Relaxed structures from a DFT study of In on Si's site next to interstitial Cu in Si (Fd-3m)

They can include metastable forms and reference structures, such as a clean host or a free molecule. Learned potentials proposed many of the starting structures, and made any amorphous part.

A periodic cell (CuInSi255), relaxed in HSE06:
257
Lattice="-10.8781 10.8781 10.8781 10.8781 -10.8781 10.8781 10.8781 10.8781 -10.8781" pbc="T T T"
Si 9.518 9.522 -9.516
Si 10.879 8.159 -8.159
Si 8.159 10.878 -8.157
Si 6.82 9.497 -6.799
Si 8.172 8.145 -5.441
Si 5.472 10.845 -5.439
Si 8.158 13.596 -5.437
Si 5.442 16.305 -5.427
Si 6.796 6.799 -4.084
Si 12.238 6.799 -4.083
Si 4.082 9.516 -4.075
Si 9.518 9.52 -4.084
Si 6.801 12.235 -4.075
Si 4.111 14.938 -4.039
Si 8.149 5.432 -2.729
Si 13.607 5.448 -2.724
Si 5.439 8.155 -2.718
Si 10.884 8.168 -2.729
Si 2.72 10.848 -2.686
Si 8.162 10.878 -2.718
Si 5.469 13.597 -2.686
Si 4.077 1.36 -1.36
Si 1.36 4.079 -1.36
Si 6.772 4.078 -1.382
Si 12.238 4.079 -1.379
Si 4.077 6.797 -1.358
Si 9.49 6.826 -1.386
Si 6.796 9.521 -1.36
Si 4.083 12.234 -1.353
Si 1.36 14.957 -1.357
Si 4.074 17.672 -1.363
Si 1.361 9.498 -1.338
Si 0 0.014 0.014
Si 16.324 -0.008 0.009
Si 2.719 2.721 0.001
Si 8.122 2.712 -0.041
Si 13.628 2.689 -0.03
Si 0 5.438 0.001
Si 5.436 5.438 -0.001
Si 10.848 5.469 -0.03
Si 2.719 8.145 0.014
Si 8.151 8.166 0.009
Si 0.001 10.878 0
Si 5.44 10.877 0.006
Si 2.72 13.596 0.001
Si -0.001 16.318 0.001
Si 12.214 1.305 1.324
Si 9.463 4.056 1.325
Si 15.012 4.103 1.324
Si 12.261 6.854 1.324
Si 14.952 -1.36 1.363
Si 1.36 1.368 1.368
Si 6.794 1.356 1.359
Si 17.677 1.365 1.362
Si -1.359 4.08 1.36
Si 4.078 4.079 1.36
Si 1.359 6.791 1.368
Si 6.798 6.793 1.363
Si -1.357 9.521 1.36
Si 4.079 9.515 1.363
Si 9.523 9.519 1.362
Si 1.36 12.237 1.359
Si 6.802 12.238 1.363
Si -1.36 14.958 1.359
Si 4.08 14.957 1.359
Si 1.359 17.677 1.359
Cu 12.236 4.078 1.47
Si 10.741 2.583 2.649
Si 13.733 5.575 2.648
Si 10.878 -2.72 2.718
Si 16.317 -2.72 2.722
Si 2.72 0 2.72
Si 8.13 -0.029 2.722
Si 13.6 0.003 2.727
Si -0.001 2.723 2.723
Si 5.438 2.719 2.718
Si 16.314 2.717 2.727
Si -2.719 5.439 2.718
Si 2.72 5.436 2.723
Si 8.162 5.441 2.727
Si -0.001 8.158 2.72
Si 5.438 8.158 2.722
Si 10.876 8.155 2.727
Si -2.707 10.891 2.719
Si 2.718 10.878 2.719
Si 8.159 10.879 2.722
Si 0.003 13.6 2.717
Si 5.439 13.599 2.719
Si -2.72 16.316 2.719
Si 2.716 16.314 2.717
Si 9.519 -4.079 4.078
Si 14.956 -4.079 4.08
Si 1.359 -1.359 4.078
Si 6.778 -1.381 4.08
Si 12.237 -1.362 4.079
Si 9.465 1.307 4.108
Si 14.996 1.321 4.094
Si -1.361 1.361 4.08
Si 4.079 1.36 4.078
Si -4.078 4.08 4.079
Si 1.359 4.079 4.079
Si 6.797 4.079 4.079
Si -1.36 6.798 4.078
Si 4.08 6.797 4.08
Si 9.479 6.838 4.094
Si -4.059 9.539 4.08
Si 1.36 9.518 4.078
Si 6.777 9.54 4.079
Si -1.353 12.245 4.079
Si 4.071 12.246 4.077
Si -4.08 14.958 4.078
Si 1.359 14.957 4.076
Si -1.352 17.669 4.077
Si 4.071 17.669 4.079
In 12.237 4.079 4.156
Si 5.44 -5.438 5.437
Si 2.72 -2.718 5.437
Si 8.16 -2.719 5.437
Si 13.599 -2.719 5.441
Si 0.001 0.002 5.437
Si 5.439 0.002 5.437
Si 2.721 2.724 5.435
Si -0.002 5.435 5.435
Si 5.439 5.441 5.441
Si -2.72 8.157 5.437
Si 2.718 8.156 5.437
Si 8.126 8.191 5.439
Si -0.001 10.877 5.437
Si 5.425 10.892 5.437
Si 10.876 10.877 5.441
Si -2.721 13.597 5.437
Si 2.715 13.602 5.437
Si 0.004 16.313 5.437
Si 10.89 -0.003 5.451
Si 13.711 2.606 5.542
Si 8.155 2.732 5.451
Si 10.764 5.552 5.542
Si 13.585 8.162 5.451
Si 6.803 -4.079 6.795
Si 12.238 -4.078 6.799
Si 4.079 -1.355 6.795
Si 9.52 -1.361 6.801
Si 12.257 1.328 6.839
Si 1.359 1.37 6.79
Si 6.797 1.362 6.802
Si -1.361 4.079 6.799
Si 4.08 4.079 6.799
Si 9.486 4.099 6.839
Si -4.079 6.797 6.801
Si 1.36 6.789 6.79
Si 6.796 6.801 6.803
Si 12.218 6.831 6.839
Si -6.801 9.519 6.801
Si -1.36 9.514 6.795
Si 4.08 9.516 6.794
Si 9.516 9.521 6.803
Si -4.084 12.238 6.795
Si 1.359 12.238 6.795
Si 6.801 12.237 6.794
Si -1.36 14.957 6.795
Si 4.079 14.958 6.795
Si 8.175 -5.437 8.143
Si 5.446 -2.712 8.149
Si 2.721 0.017 8.143
Si -0.002 8.142 8.143
Si -2.727 10.871 8.149
Si 2.713 10.868 8.149
Si -5.456 13.596 8.143
Si 5.448 13.604 8.149
Si 10.879 -8.159 8.158
Si 13.596 -5.439 8.158
Si 10.879 -2.721 8.162
Si 8.162 0.003 8.159
Si 0 2.721 8.158
Si 5.437 2.721 8.162
Si 10.883 2.724 8.155
Si -2.718 5.437 8.162
Si 2.719 5.438 8.158
Si 8.128 5.439 8.192
Si 13.593 5.434 8.155
Si -5.443 8.155 8.159
Si 5.435 8.159 8.16
Si 10.877 8.189 8.192
Si -8.16 10.88 8.162
Si 8.158 10.881 8.16
Si -0.01 13.588 8.154
Si 9.52 -9.517 9.52
Si 6.825 -6.798 9.496
Si 4.089 -4.07 9.508
Si 9.521 -4.08 9.518
Si 6.802 -1.357 9.518
Si 1.361 -1.333 9.496
Si -1.358 1.361 9.52
Si 4.078 1.362 9.519
Si 9.523 1.364 9.515
Si -4.059 4.078 9.54
Si 1.36 4.079 9.518
Si 6.778 4.08 9.54
Si -1.359 6.796 9.518
Si 4.077 6.797 9.52
Si 9.514 6.802 9.525
Si -9.52 9.539 9.54
Si -4.083 9.515 9.518
Si 1.358 9.492 9.496
Si 6.801 9.516 9.518
Si -1.37 12.228 9.508
Si 4.106 12.21 9.492
Si 5.476 -5.431 10.837
Si 2.727 -2.683 10.837
Si -0.008 10.842 10.837
Si 8.161 -8.158 10.877
Si 8.162 -2.717 10.877
Si 0.001 0.003 10.877
Si 5.441 0.004 10.877
Si -2.706 2.719 10.892
Si 2.718 2.72 10.879
Si 8.159 2.72 10.878
Si -5.439 5.438 10.878
Si 0.001 5.438 10.879
Si 5.425 5.439 10.892
Si -8.16 8.158 10.878
Si -2.722 8.155 10.877
Si 2.718 8.156 10.877
Si 8.158 8.159 10.885
Si -5.443 10.876 10.877
Si 6.803 -4.076 12.237
Si 4.083 -1.355 12.237
Si 1.36 1.36 12.238
Si 6.802 1.362 12.238
Si -1.352 4.08 12.246
Si 4.071 4.079 12.246
Si -4.082 6.796 12.238
Si 1.359 6.798 12.238
Si 6.795 6.799 12.241
Si -6.802 9.515 12.238
Si -1.363 9.514 12.237
Si 5.467 -2.691 13.6
Si 2.719 0.001 13.596
Si 0.003 2.719 13.602
Si 5.438 2.719 13.598
Si -2.719 5.439 13.598
Si 2.716 5.44 13.601
Si -5.452 8.146 13.597
Si 4.131 -4.027 14.985
Si 1.36 -1.358 14.958
Si -1.358 1.359 14.958
Si 4.079 1.359 14.956
Si -4.079 4.079 14.957
Si 1.36 4.079 14.957
Si 5.437 -0.001 16.315
Si -2.717 2.721 16.315
Si 2.715 2.718 16.313
Si 0.004 5.441 16.313
Si 5.436 5.438 16.315
Si 1.36 1.358 17.677
Si -1.35 4.078 17.668
Si 4.069 4.08 17.668

A periodic cell (CuInSi255), relaxed in DD-r2SCAN (8.5% exact exchange):
257
Lattice="-10.8755 10.8755 10.8755 10.8755 -10.8755 10.8755 10.8755 10.8755 -10.8755" pbc="T T T"
Si 9.515 9.52 -9.513
Si 10.876 8.157 -8.156
Si 8.157 10.876 -8.154
Si 6.817 9.495 -6.796
Si 8.17 8.143 -5.439
Si 5.47 10.843 -5.437
Si 8.155 13.593 -5.435
Si 5.439 16.302 -5.426
Si 6.795 6.798 -4.082
Si 12.235 6.797 -4.081
Si 4.08 9.513 -4.073
Si 9.515 9.518 -4.082
Si 6.799 12.232 -4.073
Si 4.109 14.934 -4.039
Si 16.321 2.725 -2.727
Si 2.717 5.438 -2.719
Si 8.147 5.432 -2.727
Si 13.603 5.447 -2.721
Si 5.437 8.153 -2.716
Si 10.881 8.165 -2.727
Si 2.719 10.847 -2.686
Si 8.16 10.875 -2.716
Si 5.466 13.594 -2.686
Si 4.075 1.36 -1.359
Si 1.359 4.078 -1.359
Si 6.771 4.077 -1.381
Si 12.234 4.078 -1.376
Si 4.076 6.795 -1.357
Si 9.491 6.822 -1.383
Si 6.795 9.518 -1.359
Si 4.082 12.231 -1.352
Si 1.359 14.954 -1.356
Si 4.073 17.668 -1.362
Si 1.36 9.496 -1.338
Si -0.001 0.013 0.014
Si 16.319 -0.006 0.009
Si 2.718 2.72 0.002
Si 8.121 2.712 -0.039
Si 13.621 2.692 -0.025
Si 0 5.437 0.002
Si 5.434 5.437 0
Si 10.848 5.465 -0.026
Si 2.718 8.144 0.014
Si 8.15 8.163 0.009
Si 0 10.876 0
Si 5.438 10.874 0.007
Si 2.719 13.593 0.001
Si -0.002 16.315 0.001
Si 12.212 1.307 1.326
Si 9.463 4.055 1.326
Si 15.005 4.101 1.326
Si 12.257 6.849 1.326
Si 4.075 -1.362 1.36
Si 14.948 -1.36 1.363
Si 1.359 1.367 1.368
Si 6.792 1.356 1.359
Si 17.672 1.365 1.363
Si -1.359 4.079 1.361
Si 4.077 4.078 1.361
Si 1.358 6.789 1.368
Si 6.796 6.792 1.363
Si -1.357 9.519 1.36
Si 4.078 9.512 1.363
Si 9.521 9.516 1.363
Si 1.36 12.235 1.359
Si 6.8 12.235 1.363
Si -1.36 14.955 1.359
Si 4.078 14.953 1.359
Si 1.358 17.673 1.359
Cu 12.234 4.078 1.465
Si 10.744 2.588 2.646
Si 13.724 5.568 2.645
Si 10.875 -2.719 2.718
Si 16.312 -2.719 2.722
Si 2.719 0 2.72
Si 8.129 -0.027 2.722
Si 13.596 0.004 2.727
Si -0.001 2.722 2.723
Si 5.437 2.719 2.718
Si 16.309 2.717 2.727
Si -2.719 5.438 2.718
Si 2.719 5.435 2.723
Si 8.16 5.44 2.727
Si -0.001 8.156 2.72
Si 5.437 8.156 2.722
Si 10.873 8.153 2.727
Si -2.708 10.887 2.719
Si 2.717 10.875 2.719
Si 8.157 10.876 2.722
Si 0.002 13.597 2.717
Si 5.438 13.595 2.719
Si -2.72 16.312 2.719
Si 2.716 16.311 2.717
Si 9.516 -4.078 4.078
Si 14.952 -4.078 4.08
Si 1.359 -1.359 4.078
Si 6.777 -1.379 4.079
Si 12.234 -1.361 4.079
Si 9.467 1.311 4.104
Si 14.991 1.321 4.094
Si -1.361 1.361 4.08
Si 4.078 1.36 4.078
Si -4.077 4.079 4.079
Si 1.359 4.078 4.079
Si 6.795 4.078 4.079
Si -1.36 6.797 4.078
Si 4.078 6.796 4.08
Si 9.477 6.835 4.094
Si -4.06 9.535 4.079
Si 1.359 9.516 4.078
Si 6.776 9.537 4.079
Si -1.353 12.242 4.079
Si 4.07 12.243 4.077
Si -4.079 14.954 4.078
Si 1.359 14.954 4.076
Si -1.352 17.665 4.077
Si 4.071 17.666 4.079
In 12.234 4.078 4.151
Si 5.438 -5.437 5.437
Si 10.879 -5.436 5.434
Si 2.719 -2.718 5.437
Si 8.158 -2.718 5.437
Si 13.596 -2.718 5.44
Si 0 0.002 5.436
Si 5.438 0.002 5.437
Si 10.887 -0.002 5.45
Si 2.72 2.723 5.434
Si 8.154 2.731 5.45
Si -0.002 5.433 5.434
Si 5.438 5.44 5.44
Si -2.72 8.155 5.437
Si 2.717 8.155 5.436
Si 8.124 8.189 5.439
Si 13.582 8.159 5.45
Si -0.002 10.875 5.437
Si 5.424 10.889 5.437
Si 10.873 10.875 5.44
Si -2.721 13.593 5.437
Si 2.714 13.598 5.436
Si 0.003 16.309 5.436
Si 13.705 2.608 5.538
Si 10.764 5.549 5.538
Si 6.801 -4.078 6.794
Si 12.234 -4.077 6.798
Si 4.078 -1.355 6.794
Si 9.517 -1.36 6.8
Si 12.254 1.329 6.836
Si 1.358 1.369 6.789
Si 6.796 1.361 6.8
Si -1.361 4.078 6.798
Si 4.079 4.078 6.798
Si 9.485 4.098 6.836
Si -4.078 6.795 6.8
Si 1.36 6.788 6.789
Si 6.794 6.8 6.802
Si 12.215 6.828 6.836
Si -6.8 9.517 6.8
Si -1.36 9.511 6.794
Si 4.078 9.514 6.794
Si 9.513 9.519 6.802
Si -4.084 12.235 6.794
Si 1.359 12.235 6.795
Si 6.798 12.234 6.794
Si -1.36 14.954 6.795
Si 4.077 14.954 6.795
Si 8.172 -5.436 8.142
Si 5.444 -2.712 8.148
Si 2.72 0.016 8.142
Si -0.002 8.141 8.142
Si -2.727 10.868 8.148
Si 2.712 10.867 8.149
Si -5.454 13.593 8.142
Si 10.876 -8.157 8.157
Si 10.877 -2.72 8.161
Si 8.159 0.003 8.157
Si -0.001 2.72 8.157
Si 5.436 2.72 8.161
Si 10.88 2.724 8.154
Si -2.718 5.436 8.161
Si 2.718 5.436 8.157
Si 8.127 5.438 8.189
Si 13.589 5.433 8.154
Si -5.442 8.153 8.157
Si 5.434 8.157 8.159
Si 10.875 8.186 8.189
Si -8.159 10.877 8.161
Si 8.156 10.879 8.159
Si -0.01 13.585 8.154
Si 9.517 -9.514 9.519
Si 6.822 -6.796 9.495
Si 4.088 -4.069 9.507
Si 9.518 -4.079 9.517
Si 6.8 -1.356 9.516
Si 1.36 -1.334 9.495
Si -1.358 1.361 9.519
Si 4.077 1.362 9.517
Si 9.52 1.364 9.514
Si -4.059 4.077 9.538
Si 1.359 4.078 9.517
Si 6.777 4.08 9.538
Si -1.359 6.795 9.517
Si 4.076 6.796 9.519
Si 9.512 6.801 9.523
Si -9.518 9.536 9.538
Si -4.082 9.513 9.516
Si 1.358 9.491 9.495
Si 6.799 9.514 9.516
Si -1.37 12.225 9.507
Si 4.103 12.21 9.493
Si 5.472 -5.431 10.837
Si 2.725 -2.684 10.837
Si -0.008 10.84 10.837
Si 8.159 -8.155 10.875
Si 8.16 -2.717 10.875
Si 0.001 0.003 10.875
Si 5.44 0.004 10.875
Si -2.706 2.719 10.89
Si 2.717 2.72 10.877
Si 8.156 2.72 10.876
Si -5.439 5.437 10.876
Si 0.001 5.437 10.877
Si 5.424 5.438 10.89
Si -8.158 8.157 10.876
Si -2.722 8.153 10.875
Si 2.717 8.154 10.875
Si 8.155 8.158 10.883
Si -5.442 10.873 10.875
Si 6.801 -4.075 12.235
Si 4.081 -1.355 12.235
Si 1.359 1.36 12.236
Si 6.799 1.362 12.236
Si -1.352 4.079 12.244
Si 4.07 4.078 12.244
Si -4.082 6.795 12.236
Si 1.358 6.797 12.236
Si 6.793 6.797 12.238
Si -1.363 9.512 12.235
Si 5.464 -2.692 13.598
Si 2.718 0.001 13.594
Si 0.003 2.718 13.599
Si 5.437 2.718 13.595
Si -2.719 5.438 13.595
Si 2.715 5.438 13.599
Si -5.45 8.145 13.594
Si 4.126 -4.03 14.98
Si 1.359 -1.358 14.955
Si -1.359 1.359 14.955
Si 4.077 1.359 14.954
Si -4.078 4.078 14.954
Si 1.359 4.078 14.954
Si 5.435 -0.001 16.312
Si -2.717 2.72 16.312
Si 2.714 2.717 16.31
Si 5.435 5.437 16.312
Si 1.359 1.358 17.673
Si -1.35 4.078 17.665
Si 4.068 4.079 17.665

A periodic cell (CuInSi255), relaxed in r2SCAN:
257
Lattice="-10.8885 10.8885 10.8885 10.8885 -10.8885 10.8885 10.8885 10.8885 -10.8885" pbc="T T T"
Si 9.527 9.531 -9.524
Si 10.889 8.167 -8.166
Si 8.166 10.889 -8.164
Si 6.826 9.506 -6.805
Si 8.18 8.153 -5.445
Si 5.476 10.856 -5.443
Si 8.165 13.609 -5.442
Si 5.446 16.321 -5.432
Si 14.971 4.084 -4.085
Si 6.803 6.806 -4.087
Si 12.249 6.805 -4.085
Si 4.085 9.525 -4.078
Si 9.526 9.529 -4.087
Si 6.808 12.247 -4.078
Si 4.113 14.952 -4.044
Si 16.341 2.728 -2.73
Si 2.72 5.444 -2.722
Si 8.157 5.438 -2.73
Si 13.619 5.453 -2.724
Si 5.444 8.163 -2.719
Si 10.894 8.175 -2.73
Si 2.722 10.86 -2.69
Si 8.169 10.888 -2.719
Si 5.473 13.61 -2.69
Si 4.08 1.362 -1.36
Si 1.36 4.083 -1.36
Si 6.779 4.082 -1.383
Si 12.249 4.083 -1.376
Si 4.081 6.803 -1.359
Si 9.502 6.83 -1.384
Si 6.803 9.529 -1.361
Si 4.086 12.246 -1.354
Si 1.36 14.972 -1.357
Si 4.078 17.689 -1.363
Si 1.362 9.508 -1.339
Si 0 0.013 0.014
Si 16.338 -0.006 0.009
Si 2.721 2.723 0.002
Si 8.13 2.715 -0.039
Si 13.636 2.696 -0.024
Si 0 5.443 0.002
Si 5.441 5.443 0
Si 10.862 5.47 -0.024
Si 2.721 8.153 0.014
Si 8.159 8.173 0.009
Si 0 10.889 0
Si 5.445 10.887 0.007
Si 2.723 13.609 0.001
Si -0.002 16.334 0.001
Si 12.226 1.309 1.327
Si 9.475 4.061 1.327
Si 15.023 4.106 1.327
Si 12.272 6.857 1.327
Si 4.08 -1.364 1.362
Si 14.966 -1.361 1.364
Si 1.361 1.369 1.37
Si 6.8 1.358 1.361
Si 17.693 1.366 1.364
Si -1.361 4.084 1.362
Si 4.082 4.083 1.362
Si 1.36 6.798 1.37
Si 6.805 6.8 1.364
Si -1.359 9.53 1.362
Si 4.083 9.524 1.365
Si 9.532 9.528 1.364
Si 1.361 12.249 1.361
Si 6.808 12.249 1.365
Si -1.362 14.972 1.361
Si 4.083 14.971 1.361
Si 1.36 17.694 1.361
Cu 12.248 4.083 1.463
Si 10.758 2.592 2.646
Si 13.74 5.574 2.646
Si 10.888 -2.723 2.722
Si 16.332 -2.723 2.725
Si 2.722 0 2.723
Si 8.139 -0.026 2.726
Si 13.612 0.004 2.73
Si -0.001 2.725 2.727
Si 5.443 2.722 2.722
Si 16.329 2.72 2.73
Si -2.722 5.444 2.722
Si 2.722 5.441 2.726
Si 8.169 5.447 2.73
Si -0.001 8.166 2.723
Si 5.443 8.166 2.725
Si 10.886 8.163 2.73
Si -2.711 10.9 2.722
Si 2.721 10.888 2.723
Si 8.166 10.889 2.725
Si 0.002 13.613 2.721
Si 5.444 13.612 2.723
Si -2.723 16.332 2.723
Si 2.719 16.33 2.721
Si 9.527 -4.083 4.083
Si 14.97 -4.082 4.085
Si 1.36 -1.361 4.083
Si 6.785 -1.38 4.084
Si 12.248 -1.363 4.084
Si 9.479 1.313 4.109
Si 15.01 1.322 4.099
Si -1.362 1.362 4.085
Si 4.083 1.362 4.083
Si -4.082 4.084 4.084
Si 1.36 4.083 4.084
Si 6.803 4.083 4.084
Si -1.362 6.805 4.083
Si 4.083 6.804 4.085
Si 9.488 6.844 4.099
Si -4.065 9.547 4.084
Si 1.361 9.527 4.083
Si 6.784 9.549 4.084
Si -1.355 12.257 4.083
Si 4.075 12.258 4.082
Si -4.084 14.972 4.083
Si 1.36 14.972 4.081
Si -1.354 17.686 4.082
Si 4.075 17.687 4.083
In 12.249 4.083 4.155
Si 5.444 -5.443 5.444
Si 10.892 -5.443 5.441
Si 2.723 -2.721 5.444
Si 8.168 -2.721 5.443
Si 13.612 -2.721 5.447
Si 0.001 0.002 5.443
Si 5.444 0.002 5.443
Si 2.723 2.727 5.441
Si -0.002 5.44 5.441
Si 5.444 5.446 5.447
Si -2.723 8.165 5.443
Si 2.72 8.164 5.443
Si 8.133 8.199 5.445
Si -0.002 10.888 5.444
Si 5.43 10.902 5.443
Si 10.886 10.888 5.447
Si -2.724 13.61 5.444
Si 2.717 13.615 5.443
Si 0.003 16.329 5.443
Si 10.9 -0.002 5.456
Si 13.722 2.61 5.545
Si 8.164 2.734 5.456
Si 10.776 5.556 5.545
Si 13.598 8.169 5.456
Si 6.809 -4.083 6.802
Si 12.249 -4.082 6.806
Si 4.083 -1.356 6.802
Si 9.529 -1.362 6.808
Si 12.269 1.33 6.844
Si 1.36 1.371 6.797
Si 6.804 1.363 6.808
Si -1.363 4.083 6.806
Si 4.084 4.083 6.806
Si 9.496 4.103 6.844
Si -4.083 6.803 6.808
Si 1.361 6.796 6.797
Si 6.802 6.808 6.81
Si 12.229 6.836 6.844
Si -6.808 9.528 6.808
Si -1.362 9.523 6.802
Si 4.083 9.526 6.802
Si 9.524 9.53 6.81
Si -4.088 12.249 6.802
Si 6.806 12.249 6.802
Si 1.36 12.25 6.803
Si -1.361 14.971 6.803
Si 10.889 -8.166 8.166
Si 8.182 -5.443 8.152
Si 5.451 -2.715 8.158
Si 10.889 -2.723 8.17
Si 2.723 0.016 8.152
Si 8.169 0.003 8.167
Si -0.001 2.724 8.166
Si 5.442 2.724 8.17
Si 10.893 2.727 8.163
Si -2.721 5.443 8.17
Si 2.722 5.443 8.166
Si 8.137 5.445 8.199
Si 13.605 5.439 8.163
Si -5.448 8.163 8.167
Si -0.002 8.15 8.152
Si 5.44 8.167 8.169
Si 10.888 8.195 8.199
Si -8.169 10.89 8.17
Si -2.73 10.881 8.158
Si 2.715 10.88 8.159
Si 8.165 10.892 8.169
Si -5.461 13.609 8.152
Si -0.01 13.601 8.165
Si 9.528 -9.525 9.53
Si 6.83 -6.804 9.506
Si 4.093 -4.073 9.519
Si 9.529 -4.084 9.528
Si 6.808 -1.358 9.528
Si 1.362 -1.335 9.506
Si -1.36 1.363 9.53
Si 4.082 1.364 9.528
Si 9.531 1.366 9.525
Si -4.064 4.082 9.549
Si 1.36 4.083 9.528
Si 6.785 4.085 9.549
Si -1.361 6.803 9.528
Si 4.081 6.804 9.53
Si 9.523 6.809 9.535
Si -9.529 9.547 9.549
Si -4.087 9.524 9.528
Si 1.359 9.502 9.506
Si 6.807 9.526 9.528
Si -1.372 12.24 9.519
Si 4.107 12.225 9.504
Si 5.479 -5.437 10.85
Si 2.729 -2.687 10.85
Si -0.008 10.853 10.85
Si 8.169 -8.165 10.888
Si 8.169 -2.72 10.888
Si 0.001 0.003 10.888
Si 5.446 0.004 10.888
Si -2.71 2.722 10.903
Si 2.72 2.723 10.89
Si 8.166 2.723 10.889
Si -5.445 5.443 10.889
Si 0.001 5.444 10.89
Si 5.431 5.444 10.903
Si -8.168 8.166 10.889
Si -2.725 8.163 10.888
Si 2.72 8.164 10.888
Si 8.165 8.168 10.896
Si -5.448 10.886 10.888
Si 6.809 -4.08 12.249
Si 4.086 -1.357 12.249
Si -1.365 9.523 12.249
Si 1.361 1.362 12.251
Si 6.807 1.364 12.25
Si -1.354 4.084 12.258
Si 4.075 4.083 12.258
Si -4.087 6.803 12.25
Si 1.36 6.805 12.251
Si 6.801 6.805 12.253
Si 5.47 -2.696 13.614
Si 2.721 0.001 13.61
Si 0.003 2.722 13.615
Si 5.443 2.722 13.612
Si -2.722 5.445 13.612
Si 2.718 5.445 13.615
Si -5.457 8.155 13.611
Si 4.131 -4.035 14.997
Si 1.361 -1.359 14.973
Si -1.36 1.36 14.973
Si 4.082 1.361 14.971
Si -4.083 4.083 14.972
Si 1.36 4.083 14.972
Si 5.442 -0.001 16.332
Si -2.721 2.723 16.331
Si 2.717 2.721 16.329
Si 5.442 5.443 16.331
Si 1.361 1.36 17.694
Si -1.352 4.083 17.686
Si 4.073 4.084 17.686
